Relaxed structures from a DFT study of the reaction SiH4(g) + NH2* → NH(SiH3)* + H2(g) (exchange with a surface group; the two bonds swap partners) at a surface Ga atom on otherwise H-covered GaN(0001)

They can include metastable forms and reference structures, such as a clean host or a free molecule. Learned potentials proposed many of the starting structures, and made any amorphous part.

A slab (B3F9Ga48H23N49Si), relaxed in r2SCAN+rVV10 with the first 45 atoms held:
133
Lattice="11.0051 0 0 -5.5026 9.5307 0 0 0 27.5" pbc="T T F"
F 3.091 1.156 6
F 8.459 2.099 6
F -0.544 3.099 6
F -2.412 4.332 6
F 2.956 5.276 6
F 4.958 6.276 6
F 3.091 7.509 6
F -2.546 8.453 6
F -0.544 9.453 6
B 3.668 0 6.457
B -1.834 3.177 6.457
B 3.668 6.354 6.457
H 9.171 0 6.987
H 0.917 1.588 6.987
H 6.42 1.588 6.987
H 3.668 3.177 6.987
H 0.917 4.765 6.987
H 6.42 4.765 6.987
H -1.834 6.354 6.987
H -4.585 7.942 6.987
H 0.917 7.942 6.987
N 3.668 0 7.997
N 9.171 0 7.997
N 0.917 1.588 7.997
N 6.42 1.588 7.997
N -1.834 3.177 7.997
N 3.668 3.177 7.997
N 0.917 4.765 7.997
N 6.42 4.765 7.997
N -1.834 6.354 7.997
N 3.668 6.354 7.997
N -4.585 7.942 7.997
N 0.917 7.942 7.997
Ga 1.834 0 8.635
Ga 7.337 0 8.635
Ga -0.917 1.588 8.635
Ga 4.586 1.588 8.635
Ga 1.834 3.177 8.635
Ga 7.337 3.177 8.635
Ga -0.917 4.765 8.635
Ga 4.585 4.765 8.635
Ga -3.668 6.354 8.635
Ga 1.834 6.354 8.635
Ga -0.917 7.942 8.635
Ga 4.585 7.942 8.635
N 4.588 1.593 10.576
N 10.088 1.585 10.582
N 1.83 3.178 10.565
N 7.336 3.189 10.576
N -0.915 4.777 10.585
N 4.588 4.764 10.578
N -3.666 6.355 10.574
N 1.83 6.356 10.586
N -0.915 7.934 10.573
N 4.591 7.939 10.582
N -3.679 9.528 10.573
N 1.836 9.518 10.561
Ga 0.919 1.585 11.225
Ga 6.435 1.586 11.196
Ga -1.831 3.184 11.22
Ga 3.665 3.183 11.217
Ga 0.918 4.767 11.229
Ga 6.414 4.772 11.234
Ga -1.834 6.363 11.247
Ga 3.669 6.351 11.234
Ga -4.584 7.942 11.238
Ga 0.906 7.94 11.24
Ga -1.84 9.52 11.206
Ga 3.669 9.522 11.221
N 6.461 1.58 13.115
N -1.846 9.522 13.145
N 0.919 1.586 13.162
N -1.828 3.191 13.187
N 3.656 3.177 13.151
N 0.923 4.764 13.169
N 6.404 4.775 13.181
N 3.669 6.342 13.204
N -1.837 6.375 13.194
N -4.578 7.94 13.176
N 0.895 7.946 13.182
N 3.668 9.513 13.155
Ga 4.619 1.578 13.703
Ga 1.833 0.002 13.835
Ga 10.094 1.558 13.778
Ga 1.826 3.17 13.832
Ga 7.311 3.179 13.782
Ga 4.579 4.729 13.84
Ga -0.898 4.807 13.809
Ga 1.81 6.362 13.82
Ga 4.602 7.949 13.82
Ga 1.839 9.522 13.831
Ga -3.671 6.357 13.867
Ga -0.932 7.969 13.883
N 4.694 1.589 15.578
N 10.063 1.564 15.732
N 7.329 3.197 15.745
N 1.85 9.514 15.744
N 1.813 0.021 15.773
N 1.818 3.157 15.768
N -0.893 4.807 15.783
N 7.326 6.347 15.786
N 1.802 6.362 15.77
N 4.599 7.936 15.77
N 4.552 4.687 15.853
N -0.955 8.008 15.852
Ga -1.825 3.194 16.019
Ga 3.653 6.341 16.171
Ga 3.653 0.154 16.352
Ga 6.456 1.568 16.415
Ga 3.645 2.995 16.356
Ga 0.867 1.586 16.484
Ga 0.942 4.755 16.506
Ga 6.431 4.773 16.522
Ga -1.863 6.391 16.541
Ga -4.567 7.941 16.509
Ga 0.906 7.976 16.518
Ga 3.644 9.512 16.498
N 3.529 1.575 17.878
H 0.731 1.625 18.036
H 6.384 1.606 17.977
H 6.401 4.729 18.081
H 1.003 4.758 18.065
H -1.845 6.323 18.094
H 3.64 6.549 18.093
H -4.583 7.961 18.066
H 0.965 7.955 18.074
H 3.675 9.52 18.051
H 4.391 1.576 18.42
H 2.748 1.569 18.529
H 3.666 4.371 19.112
Si 3.654 5.818 19.422
H 2.424 6.228 20.125
H 4.887 6.247 20.107

A slab (B3F9Ga48H23N49Si), relaxed in r2SCAN+rVV10 with the first 45 atoms held:
133
Lattice="11.0051 0 0 -5.5026 9.5307 0 0 0 27.5" pbc="T T F"
F 3.091 1.156 6
F 8.459 2.099 6
F -0.544 3.099 6
F -2.412 4.332 6
F 2.956 5.276 6
F 4.958 6.276 6
F 3.091 7.509 6
F -2.546 8.453 6
F -0.544 9.453 6
B 3.668 0 6.457
B -1.834 3.177 6.457
B 3.668 6.354 6.457
H 9.171 0 6.987
H 0.917 1.588 6.987
H 6.42 1.588 6.987
H 3.668 3.177 6.987
H 0.917 4.765 6.987
H 6.42 4.765 6.987
H -1.834 6.354 6.987
H -4.585 7.942 6.987
H 0.917 7.942 6.987
N 3.668 0 7.997
N 9.171 0 7.997
N 0.917 1.588 7.997
N 6.42 1.588 7.997
N -1.834 3.177 7.997
N 3.668 3.177 7.997
N 0.917 4.765 7.997
N 6.42 4.765 7.997
N -1.834 6.354 7.997
N 3.668 6.354 7.997
N -4.585 7.942 7.997
N 0.917 7.942 7.997
Ga 1.834 0 8.635
Ga 7.337 0 8.635
Ga -0.917 1.588 8.635
Ga 4.586 1.588 8.635
Ga 1.834 3.177 8.635
Ga 7.337 3.177 8.635
Ga -0.917 4.765 8.635
Ga 4.585 4.765 8.635
Ga -3.668 6.354 8.635
Ga 1.834 6.354 8.635
Ga -0.917 7.942 8.635
Ga 4.585 7.942 8.635
N 4.589 1.593 10.577
N 10.088 1.584 10.579
N 1.83 3.177 10.565
N 7.335 3.188 10.573
N -0.915 4.779 10.582
N 4.588 4.765 10.581
N -3.665 6.354 10.575
N 1.831 6.356 10.589
N -0.915 7.933 10.573
N 4.59 7.939 10.585
N -3.679 9.528 10.573
N 1.837 9.519 10.561
Ga 0.917 1.585 11.226
Ga 6.436 1.588 11.197
Ga -1.83 3.184 11.216
Ga 3.664 3.182 11.215
Ga 0.915 4.766 11.229
Ga 6.417 4.771 11.234
Ga -1.833 6.362 11.249
Ga 3.668 6.351 11.237
Ga -4.582 7.942 11.237
Ga 0.906 7.942 11.239
Ga -1.84 9.52 11.206
Ga 3.67 9.525 11.221
N 6.463 1.582 13.116
N -1.845 9.522 13.145
N 0.917 1.587 13.162
N -1.827 3.191 13.171
N 3.655 3.175 13.15
N 0.917 4.761 13.169
N 6.41 4.772 13.181
N 3.668 6.343 13.22
N -1.837 6.373 13.195
N -4.576 7.94 13.176
N 0.894 7.948 13.182
N 3.669 9.519 13.156
Ga 4.622 1.577 13.702
Ga 1.833 0.004 13.833
Ga 10.088 1.574 13.787
Ga 1.823 3.17 13.831
Ga 7.327 3.177 13.79
Ga 4.589 4.719 13.829
Ga -0.908 4.794 13.82
Ga 1.794 6.36 13.813
Ga 4.608 7.963 13.814
Ga 1.84 9.524 13.83
Ga -3.669 6.356 13.868
Ga -0.934 7.967 13.882
N 4.692 1.591 15.578
N 10.062 1.571 15.728
N 7.335 3.196 15.737
N 1.85 9.514 15.744
N 1.815 0.018 15.771
N 1.817 3.157 15.766
N -0.896 4.802 15.776
N 7.325 6.345 15.788
N 1.796 6.36 15.778
N 4.601 7.941 15.779
N 4.555 4.685 15.864
N -0.953 8.01 15.852
Ga -1.826 3.194 16.14
Ga 3.654 6.34 16.06
Ga 3.653 0.155 16.351
Ga 6.458 1.576 16.406
Ga 3.64 2.993 16.358
Ga 0.863 1.582 16.474
Ga 0.931 4.748 16.511
Ga 6.442 4.765 16.526
Ga -1.855 6.385 16.532
Ga -4.558 7.938 16.518
Ga 0.906 7.984 16.527
Ga 3.644 9.526 16.497
N 3.528 1.583 17.88
H 9.183 0.03 18.05
H 0.73 1.613 18.027
H 6.389 1.616 17.97
H 9.16 3.176 18.057
H 0.965 4.73 18.07
H 6.438 4.691 18.082
H -1.835 6.316 18.086
H -4.569 7.967 18.073
H 0.96 7.965 18.081
H 4.39 1.582 18.423
H 2.747 1.577 18.529
Si 9.132 3.162 19.578
H 8.334 1.983 19.962
H -0.467 3.057 20.012
H -2.497 4.431 19.993

A slab (B3F9Ga48H23N49Si), relaxed in r2SCAN+rVV10 with the first 45 atoms held:
133
Lattice="11.0051 0 0 -5.5026 9.5307 0 0 0 27.5" pbc="T T F"
F 3.091 1.156 6
F 8.459 2.099 6
F -0.544 3.099 6
F -2.412 4.332 6
F 2.956 5.276 6
F 4.958 6.276 6
F 3.091 7.509 6
F -2.546 8.453 6
F -0.544 9.453 6
B 3.668 0 6.457
B -1.834 3.177 6.457
B 3.668 6.354 6.457
H 9.171 0 6.987
H 0.917 1.588 6.987
H 6.42 1.588 6.987
H 3.668 3.177 6.987
H 0.917 4.765 6.987
H 6.42 4.765 6.987
H -1.834 6.354 6.987
H -4.585 7.942 6.987
H 0.917 7.942 6.987
N 3.668 0 7.997
N 9.171 0 7.997
N 0.917 1.588 7.997
N 6.42 1.588 7.997
N -1.834 3.177 7.997
N 3.668 3.177 7.997
N 0.917 4.765 7.997
N 6.42 4.765 7.997
N -1.834 6.354 7.997
N 3.668 6.354 7.997
N -4.585 7.942 7.997
N 0.917 7.942 7.997
Ga 1.834 0 8.635
Ga 7.337 0 8.635
Ga -0.917 1.588 8.635
Ga 4.586 1.588 8.635
Ga 1.834 3.177 8.635
Ga 7.337 3.177 8.635
Ga -0.917 4.765 8.635
Ga 4.585 4.765 8.635
Ga -3.668 6.354 8.635
Ga 1.834 6.354 8.635
Ga -0.917 7.942 8.635
Ga 4.585 7.942 8.635
N 4.589 1.592 10.577
N 10.088 1.584 10.58
N 1.83 3.176 10.565
N 7.335 3.188 10.575
N -0.916 4.778 10.584
N 4.587 4.765 10.58
N -3.665 6.355 10.575
N 1.831 6.357 10.587
N -0.915 7.934 10.573
N 4.591 7.939 10.584
N -3.679 9.528 10.573
N 1.836 9.519 10.561
Ga 0.919 1.584 11.226
Ga 6.434 1.586 11.197
Ga -1.831 3.184 11.218
Ga 3.665 3.181 11.216
Ga 0.917 4.767 11.226
Ga 6.416 4.772 11.233
Ga -1.834 6.364 11.249
Ga 3.669 6.351 11.236
Ga -4.582 7.943 11.239
Ga 0.904 7.942 11.241
Ga -1.84 9.52 11.209
Ga 3.669 9.523 11.22
N 6.46 1.579 13.115
N 3.656 3.174 13.15
N -1.844 9.52 13.148
N 0.92 1.585 13.16
N -1.828 3.19 13.182
N 0.922 4.762 13.163
N 6.408 4.775 13.179
N 3.668 6.343 13.215
N -1.838 6.377 13.195
N -4.574 7.941 13.178
N 0.891 7.948 13.184
N 3.667 9.516 13.153
Ga 4.619 1.575 13.709
Ga 1.836 0.004 13.842
Ga 10.095 1.561 13.778
Ga 1.825 3.169 13.832
Ga 7.312 3.177 13.783
Ga 4.586 4.72 13.83
Ga -0.9 4.804 13.806
Ga 1.796 6.361 13.812
Ga 4.609 7.961 13.816
Ga 1.839 9.523 13.833
Ga -3.671 6.357 13.87
Ga -0.935 7.97 13.894
N 4.693 1.592 15.583
N 10.064 1.564 15.728
N 7.33 3.196 15.743
N 1.85 9.514 15.744
N 1.817 0.022 15.78
N 1.817 3.158 15.76
N -0.889 4.802 15.771
N 7.324 6.346 15.786
N 1.797 6.36 15.773
N 4.602 7.942 15.779
N 4.557 4.691 15.858
N -0.958 8.01 15.867
Ga -1.824 3.194 16.02
Ga 3.654 6.343 16.063
Ga 3.652 0.164 16.373
Ga 6.456 1.569 16.418
Ga 3.641 3.005 16.362
Ga 0.867 1.589 16.487
Ga 0.939 4.747 16.518
Ga 6.439 4.773 16.538
Ga -1.861 6.378 16.539
Ga -4.557 7.94 16.524
Ga 0.906 7.981 16.528
Ga 3.64 9.521 16.509
N 3.523 1.645 17.878
H 0.725 1.627 18.035
H 6.384 1.599 17.978
H 9.179 0.016 18.058
H 0.985 4.74 18.071
H 6.42 4.703 18.089
H -1.852 6.238 18.083
H -4.564 7.959 18.077
H 0.988 7.955 18.079
H 4.385 1.629 18.421
H 2.744 1.651 18.531
H -1.609 8.569 18.95
Si -1.06 8.529 20.328
H 5.376 0.138 20.505
H -0.359 7.247 20.553
H -2.192 8.675 21.278

A slab (B3F9Ga48H21N49Si), relaxed in r2SCAN+rVV10 with the first 45 atoms held:
131
Lattice="11.0051 0 0 -5.5026 9.5307 0 0 0 27.5" pbc="T T F"
F 3.091 1.156 6
F 8.459 2.099 6
F -0.544 3.099 6
F -2.412 4.332 6
F 2.956 5.276 6
F 4.958 6.276 6
F 3.091 7.509 6
F -2.546 8.453 6
F -0.544 9.453 6
B 3.668 0 6.457
B -1.834 3.177 6.457
B 3.668 6.354 6.457
H 9.171 0 6.987
H 0.917 1.588 6.987
H 6.42 1.588 6.987
H 3.668 3.177 6.987
H 0.917 4.765 6.987
H 6.42 4.765 6.987
H -1.834 6.354 6.987
H -4.585 7.942 6.987
H 0.917 7.942 6.987
N 3.668 0 7.997
N 9.171 0 7.997
N 0.917 1.588 7.997
N 6.42 1.588 7.997
N -1.834 3.177 7.997
N 3.668 3.177 7.997
N 0.917 4.765 7.997
N 6.42 4.765 7.997
N -1.834 6.354 7.997
N 3.668 6.354 7.997
N -4.585 7.942 7.997
N 0.917 7.942 7.997
Ga 1.834 0 8.635
Ga 7.337 0 8.635
Ga -0.917 1.588 8.635
Ga 4.586 1.588 8.635
Ga 1.834 3.177 8.635
Ga 7.337 3.177 8.635
Ga -0.917 4.765 8.635
Ga 4.585 4.765 8.635
Ga -3.668 6.354 8.635
Ga 1.834 6.354 8.635
Ga -0.917 7.942 8.635
Ga 4.585 7.942 8.635
N 1.83 -0.001 10.582
N 7.338 -0.001 10.568
N 4.587 1.592 10.581
N 10.09 1.583 10.581
N 1.834 3.177 10.567
N 7.332 3.175 10.58
N -0.915 4.769 10.58
N 4.588 4.761 10.577
N -3.669 6.356 10.565
N 1.828 6.354 10.576
N -0.913 7.941 10.581
N 4.588 7.948 10.575
Ga 3.668 0 11.226
Ga 0.918 1.589 11.225
Ga 6.419 1.585 11.226
Ga -1.834 3.175 11.222
Ga 3.668 3.178 11.227
Ga 0.92 4.767 11.227
Ga 6.421 4.767 11.221
Ga -1.835 6.356 11.222
Ga 3.667 6.357 11.217
Ga 0.92 7.941 11.23
Ga 6.415 7.942 11.23
Ga 3.668 9.527 11.232
N 3.668 0.001 13.195
N 0.92 1.594 13.163
N 6.42 1.58 13.166
N 3.663 3.18 13.165
N 9.171 3.174 13.187
N 0.924 4.764 13.164
N 6.425 4.773 13.154
N -1.839 6.357 13.157
N 3.667 6.358 13.165
N 0.925 7.944 13.166
N 6.413 7.938 13.166
N 3.663 9.523 13.17
Ga 4.596 1.614 13.805
Ga 10.101 1.558 13.803
Ga 1.832 3.178 13.846
Ga 7.307 3.179 13.795
Ga -0.903 4.791 13.792
Ga 4.595 4.767 13.796
Ga -3.668 6.358 13.843
Ga 1.83 6.354 13.822
Ga -0.898 7.917 13.804
Ga 4.586 7.945 13.833
Ga -3.701 9.528 13.806
Ga 1.836 9.527 13.856
N 4.609 4.758 15.723
N 1.806 0.001 15.767
N 7.336 -0.001 15.771
N -0.903 1.565 15.764
N 4.592 1.609 15.786
N 1.833 3.176 15.766
N 7.314 3.171 15.756
N -0.914 4.786 15.75
N 1.823 6.35 15.764
N -3.664 6.361 15.752
N -0.902 7.921 15.766
N 4.588 7.946 15.782
Ga -1.833 3.173 16.029
Ga -1.841 9.523 16.044
Ga 3.672 6.337 16.243
Ga 3.653 3.202 16.435
Ga 0.928 1.607 16.527
Ga 6.441 1.566 16.511
Ga 0.916 4.755 16.49
Ga 6.433 4.79 16.483
Ga -1.862 6.353 16.513
Ga 0.936 7.95 16.516
Ga 6.424 7.918 16.517
Ga 3.65 9.521 16.521
H 0.885 4.755 18.037
H 6.458 4.785 18.033
H 9.169 0.007 18.071
H 0.901 1.58 18.073
H 6.407 1.615 18.066
H 3.677 6.065 18.052
H -1.826 6.345 18.061
H -4.577 7.932 18.067
H 0.924 7.927 18.067
N 3.769 3.398 18.318
H 4.556 2.856 18.664
Si 3.645 4.881 19.123
H 2.365 5.194 19.782
H 4.79 5.206 20
